Relaxed point defects in MgAlGaTe2Se2 (C2)

Each is one defect in a periodic cell, named by the atoms that it adds and removes. Nearby atoms may have rearranged, and its site needn't be the most stable one. Unless it was free, the lattice is the bulk crystal's, which may come from another functional.

Al in place of one Te atom (Al8Ga7Mg7Se14Te13, charge +2, atomic moments summing to 0.5 μB), relaxed in r2SCAN+rVV10:
49
Lattice="0 -11.1482 0 8.7501 -5.5741 4.1502 -3.9725 0 12.4977" pbc="T T T"
Mg 0.045 -0.038 0.04
Se -0.119 -6.925 1.855
Se 4.234 -12.522 2.007
Ga 2.182 -2.684 2.155
Se 4.444 -6.896 2.272
Se 0.035 -1.401 2.314
Te 6.554 -15.094 4.01
Mg 4.388 -11.119 4.126
Te 2.19 -9.336 4.109
Mg 0.937 -6.432 4.06
Al 0.085 -10.983 4.175
Al 4.538 -5.528 4.227
Te 2.337 -4.079 4.396
Te 6.656 -9.491 4.475
Se 0.153 -1.289 6.043
Ga 6.56 -13.749 6.216
Se 4.457 -12.513 6.29
Se 4.478 -6.955 6.36
Ga 2.27 -8.245 6.497
Se 0.248 -6.951 6.46
Al 6.154 -8.733 7.3
Te -1.87 -3.868 8.044
Al 4.52 -11.045 8.181
Te -1.988 -9.482 8.235
Te 2.254 -3.787 8.165
Al 0.207 -5.42 8.33
Mg 0.169 -11.233 8.358
Te 6.78 -14.958 8.494
Mg 4.473 -5.373 8.499
Te 2.451 -9.537 8.677
Ga 6.756 -8.034 9.929
Se 4.623 -12.423 10.175
Se 0.201 -6.837 10.282
Ga 2.493 -13.656 10.414
Ga -1.884 -8.112 10.451
Se 4.627 -6.89 10.529
Se 0.355 -12.494 10.604
Mg 4.692 -11.117 12.413
Te -1.892 -3.89 12.356
Te 2.399 -9.525 12.531
Al -3.934 -5.488 12.471
Mg 0.397 -5.52 12.504
Al 4.688 -5.503 12.508
Al 0.288 -11.088 12.553
Te 2.643 -3.864 12.647
Te -1.747 -9.462 12.706
Se 4.709 -6.938 14.468
Se 4.761 -12.429 14.658
Ga 2.587 -8.064 14.662

Al in place of one Te atom (Al8Ga7Mg7Se14Te13, charge +4, atomic moments summing to 0.4 μB), loosely relaxed in r2SCAN+rVV10:
49
Lattice="0 -11.1482 0 8.7501 -5.5741 4.1502 -3.9725 0 12.4977" pbc="T T T"
Se -0.044 -6.937 1.909
Ga 2.282 -2.773 2.099
Se 4.405 -6.935 2.297
Se 0.137 -1.293 2.29
Te 6.548 -14.969 3.981
Te 2.149 -9.418 4.041
Mg 4.258 -11.212 4.125
Mg 0.8 -6.199 4.132
Te 6.626 -9.685 4.177
Al 4.528 -5.435 4.161
Al 0.028 -10.987 4.282
Te 2.35 -3.96 4.408
Al 6.698 -7.362 5.391
Se 0.217 -1.318 6.182
Ga 6.665 -13.788 6.26
Se 4.556 -12.533 6.302
Se 4.445 -6.847 6.25
Ga 2.309 -8.337 6.384
Se 0.278 -7.03 6.475
Ga -1.901 -2.189 6.76
Te -2.031 -9.516 8.24
Te 2.275 -3.907 8.221
Al 4.019 -11.571 8.334
Al 0.273 -5.552 8.381
Mg 0.244 -11.071 8.476
Mg 4.551 -5.439 8.499
Te -1.869 -4.043 8.463
Te 6.771 -14.953 8.57
Te 2.603 -9.477 8.668
Se 4.516 -12.668 10.323
Se 0.271 -6.972 10.301
Ga 2.337 -13.83 10.515
Ga -1.847 -8.168 10.453
Se 0.28 -12.537 10.581
Se 4.658 -6.944 10.596
Te -1.898 -3.915 12.313
Mg -3.918 -11.053 12.408
Te 2.373 -9.533 12.355
Mg 4.571 -11.191 12.471
Al 0.285 -11.115 12.517
Al -3.868 -5.58 12.469
Mg 0.322 -5.644 12.516
Al 4.617 -5.497 12.576
Te -1.712 -9.453 12.725
Te 2.528 -3.958 12.75
Se 0.298 -12.553 14.462
Ga 2.541 -8.111 14.501
Se 4.68 -6.985 14.463
Se 4.788 -12.525 14.681

Al in place of one Mg atom (Al17Ga16Mg15Se32Te32, charge +1), relaxed in r2SCAN+rVV10:
112
Lattice="-8.405 11.1482 8.3408 8.405 11.1482 -8.3408 -8.8651 11.1482 -8.3138" pbc="T T T"
Se -0.367 21.038 -14.596
Te -2.587 18.379 -12.62
Mg -0.348 16.724 -12.491
Te 1.874 18.419 -12.402
Te -2.437 23.99 -12.341
Se 3.969 15.426 -10.551
Se -0.35 20.993 -10.61
Se -4.686 15.398 -10.512
Se -4.652 26.524 -10.547
Ga 1.88 14.173 -10.416
Ga -2.448 19.753 -10.419
Se -0.227 15.392 -10.271
Se -4.547 20.982 -10.273
Te -2.507 12.823 -8.463
Te -6.79 18.417 -8.46
Te 1.831 18.426 -8.469
Te -2.459 23.958 -8.451
Te -6.784 29.504 -8.502
Te 6.25 12.756 -8.436
Al -4.545 11.186 -8.332
Mg -0.229 11.182 -8.33
Al 4.088 11.185 -8.323
Mg -4.539 16.781 -8.316
Al -0.228 16.811 -8.326
Mg -0.228 22.287 -8.329
Al -4.546 22.384 -8.316
Te -6.707 12.757 -8.222
Te 2.05 12.82 -8.196
Te -2.287 18.425 -8.186
Te -6.619 23.972 -8.178
Se -4.554 9.809 -6.378
Se 4.099 9.799 -6.373
Se -8.829 15.413 -6.365
Se -0.232 15.388 -6.385
Se -4.543 20.967 -6.372
Se -8.859 26.529 -6.36
Ga -6.641 8.57 -6.309
Ga 1.977 8.587 -6.252
Ga -10.928 14.21 -6.199
Ga -2.342 14.172 -6.24
Ga -6.652 19.75 -6.232
Se -0.118 9.831 -6.124
Se -4.429 15.431 -6.107
Se 4.226 15.403 -6.144
Se -8.753 20.978 -6.097
Se -4.436 26.543 -6.106
Se -0.108 20.998 -6.045
Te -2.367 7.272 -4.311
Te -6.663 12.831 -4.318
Te 1.956 12.828 -4.314
Te -10.979 18.396 -4.289
Te -2.331 18.42 -4.259
Te -6.664 23.964 -4.284
Mg -0.132 5.61 -4.18
Al -4.436 5.677 -4.172
Al 4.19 5.653 -4.17
Mg -4.434 11.157 -4.156
Al -0.115 11.231 -4.167
Mg 4.186 11.168 -4.171
Al -8.765 11.283 -4.2
Mg -0.108 16.726 -4.168
Mg -4.427 22.306 -4.164
Al -13.05 16.8 -4.142
Mg -8.73 16.756 -4.141
Al -4.426 16.825 -4.141
Mg -13.046 22.317 -4.149
Al -8.746 22.38 -4.145
Te 2.121 7.249 -4.029
Te -2.196 12.815 -4.031
Te -6.495 18.417 -4.005
Te 2.135 18.379 -4.036
Te -10.817 23.975 -4.001
Te -2.196 23.979 -3.997
Se -0.112 9.824 -2.218
Se -4.429 15.39 -2.21
Se -8.748 20.974 -2.193
Ga 2.06 3.061 -2.118
Ga -2.217 8.603 -2.083
Ga -6.538 14.165 -2.081
Ga 2.101 14.161 -2.088
Ga -10.845 19.734 -2.064
Se -0.094 21.036 -2.06
Se -0.034 4.271 -1.953
Se -0.006 15.387 -1.956
Ga -2.226 19.717 -2.009
Se -4.323 9.824 -1.944
Se -8.639 15.394 -1.941
Se -12.964 20.953 -1.944
Se -4.311 20.961 -1.94
Te -2.24 12.825 -0.135
Te -6.556 18.388 -0.128
Al 0.001 0.076 -0.002
Mg -4.325 5.632 -0.003
Al 0.001 5.685 0
Al -4.315 11.236 0.004
Mg 0.002 11.167 -0.002
Mg -12.933 16.715 0.007
Mg -4.332 16.715 0.014
Al -8.634 16.799 0.013
Al -0.001 16.778 0.001
Te -2.073 7.267 0.142
Te -6.401 12.81 0.136
Te -10.71 18.39 0.155
Te -2.079 18.361 0.184
Se -4.318 9.829 1.957
Se -8.632 15.39 1.965
Ga -6.418 8.605 2.105
Ga -10.734 14.166 2.107
Ga -2.103 14.162 2.088
Se -4.213 15.382 2.231
Te -6.42 12.841 4.024
Al -8.5 11.284 4.228

Ga in place of one Mg atom (Al16Ga17Mg15Se32Te32, charge +1), relaxed in r2SCAN+rVV10:
112
Lattice="-8.405 11.1482 8.3408 8.405 11.1482 -8.3408 -8.8651 11.1482 -8.3138" pbc="T T T"
Se -0.379 21.028 -14.588
Te -2.587 18.375 -12.617
Mg -0.348 16.72 -12.488
Te 1.863 18.423 -12.393
Te -2.435 23.986 -12.355
Se 3.965 15.435 -10.55
Se -0.349 20.991 -10.612
Se -4.679 15.403 -10.507
Se -4.654 26.528 -10.547
Ga 1.882 14.17 -10.417
Ga -2.447 19.752 -10.42
Se -0.225 15.39 -10.267
Se -4.548 20.978 -10.275
Te -2.514 12.827 -8.465
Te 6.234 12.779 -8.45
Te -6.79 18.42 -8.458
Te 1.828 18.431 -8.47
Te -6.786 29.501 -8.502
Te -2.457 23.953 -8.449
Al -4.548 11.184 -8.339
Mg -0.23 11.187 -8.328
Al 4.088 11.183 -8.319
Mg -4.537 16.791 -8.313
Al -0.229 16.815 -8.328
Mg -0.228 22.28 -8.327
Al -4.547 22.383 -8.32
Te -6.696 12.777 -8.208
Te 2.056 12.826 -8.19
Te -2.287 18.429 -8.185
Te -6.621 23.971 -8.174
Se -4.571 9.814 -6.381
Se 4.101 9.799 -6.369
Se -8.829 15.416 -6.37
Se -0.234 15.39 -6.388
Se -4.543 20.969 -6.374
Se -8.861 26.528 -6.36
Ga -6.655 8.568 -6.309
Ga 1.98 8.582 -6.252
Ga -10.93 14.217 -6.203
Ga -2.341 14.17 -6.238
Ga -6.65 19.751 -6.23
Ga -10.967 25.303 -6.225
Se -0.111 9.832 -6.125
Se -4.425 15.434 -6.107
Se 4.22 15.403 -6.149
Se -8.753 20.977 -6.095
Se -4.431 26.538 -6.103
Se -0.108 20.99 -6.043
Te -2.366 7.269 -4.311
Te -6.662 12.831 -4.319
Te 1.955 12.829 -4.316
Te -10.981 18.395 -4.287
Te -2.322 18.422 -4.263
Te -6.661 23.96 -4.285
Mg -0.132 5.61 -4.177
Al -4.442 5.683 -4.176
Al 4.187 5.652 -4.17
Mg -4.437 11.155 -4.153
Al -0.117 11.235 -4.169
Mg 4.184 11.17 -4.168
Al -8.762 11.281 -4.203
Mg -0.109 16.721 -4.167
Mg -4.425 22.302 -4.163
Al -13.05 16.8 -4.145
Mg -8.731 16.754 -4.14
Al -4.422 16.83 -4.14
Mg -13.046 22.317 -4.147
Al -8.747 22.383 -4.145
Te 2.119 7.249 -4.024
Te -2.202 12.815 -4.027
Te -6.499 18.415 -4.005
Te 2.131 18.376 -4.035
Te -10.819 23.975 -3.996
Te -2.2 23.979 -3.995
Se -0.111 9.829 -2.22
Se -4.433 15.39 -2.212
Se -8.752 20.98 -2.19
Ga 2.066 3.068 -2.115
Ga -2.214 8.604 -2.085
Ga -6.539 14.161 -2.079
Ga 2.103 14.156 -2.087
Ga -10.844 19.731 -2.062
Se -0.081 21.029 -2.069
Se -0.003 15.379 -1.956
Ga -2.21 19.716 -2.007
Se -0.033 4.269 -1.948
Se -4.321 9.822 -1.941
Se -8.638 15.393 -1.941
Se -12.965 20.947 -1.946
Se -4.294 20.961 -1.936
Te -2.241 12.821 -0.136
Te -6.555 18.385 -0.129
Ga -0.002 0.118 -0.001
Mg -4.329 5.642 -0.003
Al -0.001 5.692 -0.002
Al -4.317 11.235 0.006
Mg 0.002 11.167 0
Mg -12.936 16.713 0.012
Mg -4.331 16.713 0.013
Al -8.634 16.8 0.013
Al 0 16.774 -0.001
Te -2.077 7.271 0.143
Te -6.405 12.807 0.138
Te -10.712 18.387 0.158
Te -2.078 18.356 0.186
Se -4.315 9.829 1.959
Se -8.63 15.394 1.967
Ga -6.416 8.603 2.107
Ga -10.729 14.163 2.106
Se -4.208 15.381 2.233
Te -6.425 12.837 4.039
Al -8.505 11.281 4.228

Mg in place of one Ga atom (Al16Ga15Mg17Se32Te32, charge -1), relaxed in r2SCAN+rVV10:
112
Lattice="-8.405 11.1482 8.3408 8.405 11.1482 -8.3408 -8.8651 11.1482 -8.3138" pbc="T T T"
Se -0.341 20.967 -14.424
Te -2.582 18.388 -12.608
Mg -0.342 16.734 -12.487
Al -4.661 16.803 -12.476
Mg -4.603 22.301 -12.489
Te 1.899 18.385 -12.351
Te -2.412 23.922 -12.286
Se -4.685 26.581 -10.561
Se -4.662 15.392 -10.527
Se 3.963 15.42 -10.52
Se -0.313 20.92 -10.516
Ga -6.771 14.165 -10.381
Ga 1.877 14.163 -10.395
Ga -2.437 19.741 -10.385
Se -0.227 15.398 -10.269
Se -4.544 20.955 -10.259
Te -2.475 12.812 -8.452
Te 6.154 12.769 -8.538
Te 1.821 18.43 -8.467
Te -6.754 18.466 -8.495
Te -2.471 24.006 -8.484
Al 4.127 11.213 -8.378
Te -6.784 29.535 -8.441
Al -4.56 11.232 -8.314
Mg -0.226 11.163 -8.329
Mg 8.349 11.155 -8.337
Mg -4.569 16.745 -8.316
Al -8.798 16.839 -8.273
Al -0.227 16.808 -8.318
Mg -8.856 22.311 -8.316
Al -4.529 22.392 -8.333
Te -6.647 12.796 -8.174
Te 2.025 12.786 -8.201
Te -2.315 18.377 -8.176
Te -6.617 23.969 -8.19
Se -4.547 9.817 -6.367
Se 4.082 9.817 -6.402
Se -0.218 15.386 -6.376
Se -8.716 15.455 -6.371
Se -4.516 21.003 -6.368
Se -8.867 26.544 -6.367
Ga 1.994 8.593 -6.258
Ga -6.657 8.596 -6.223
Ga -2.33 14.171 -6.24
Ga -6.611 19.755 -6.247
Ga -10.966 25.31 -6.226
Se -0.115 9.817 -6.115
Se -4.441 15.386 -6.109
Se 4.042 15.463 -6.115
Se -8.725 20.977 -6.099
Se -0.151 21.008 -6.118
Se -4.428 26.548 -6.102
Te -2.351 7.239 -4.29
Te -6.686 12.787 -4.28
Te 1.989 12.793 -4.306
Te -11.01 18.389 -4.285
Te -2.348 18.373 -4.307
Te -6.666 23.973 -4.285
Mg -0.113 5.579 -4.158
Mg -4.433 11.166 -4.155
Al -0.101 11.232 -4.168
Mg -0.094 16.744 -4.17
Mg -8.727 16.765 -4.196
Al -4.437 16.806 -4.166
Al -4.43 5.652 -4.147
Al -8.791 11.217 -4.108
Mg -4.418 22.323 -4.141
Al -8.739 22.381 -4.148
Te 2.125 7.239 -4.038
Te -2.184 12.815 -4.024
Te -6.488 18.423 -4.018
Te 2.086 18.471 -3.988
Te -10.825 23.962 -4.007
Te -2.194 24.004 -4
Se -0.118 9.826 -2.217
Se -4.435 15.397 -2.214
Se -8.752 20.968 -2.202
Se -0.12 20.956 -2.225
Ga -2.213 8.585 -2.066
Ga -6.54 14.164 -2.086
Ga 2.109 14.166 -2.102
Ga -10.854 19.731 -2.074
Ga -2.226 19.74 -2.099
Se -8.627 15.42 -1.962
Se 0 15.393 -1.957
Se -4.352 20.916 -1.97
Se 0.021 4.281 -1.925
Se -4.314 9.823 -1.941
Se -12.948 20.975 -1.925
Te -2.241 12.812 -0.129
Te -6.56 18.383 -0.129
Mg -8.649 11.18 -0.005
Al -4.329 11.234 0.006
Mg -12.952 16.728 0.015
Mg -4.317 16.734 0.003
Al -8.637 16.799 0.005
Al 0 16.804 -0.008
Mg -4.346 5.624 0.051
Te -2.059 7.241 0.145
Te -6.4 12.829 0.146
Te -2.077 18.39 0.127
Te -10.714 18.389 0.152
Se -4.344 9.829 1.956
Se -8.64 15.398 1.96
Mg -2.109 3.12 2.084
Ga -6.461 8.611 2.105
Ga -10.737 14.149 2.099
Se -4.2 15.396 2.224
Te -6.449 12.817 4.05
Al -4.275 5.696 4.129
Al -8.541 11.244 4.19
Mg -4.209 11.162 4.173
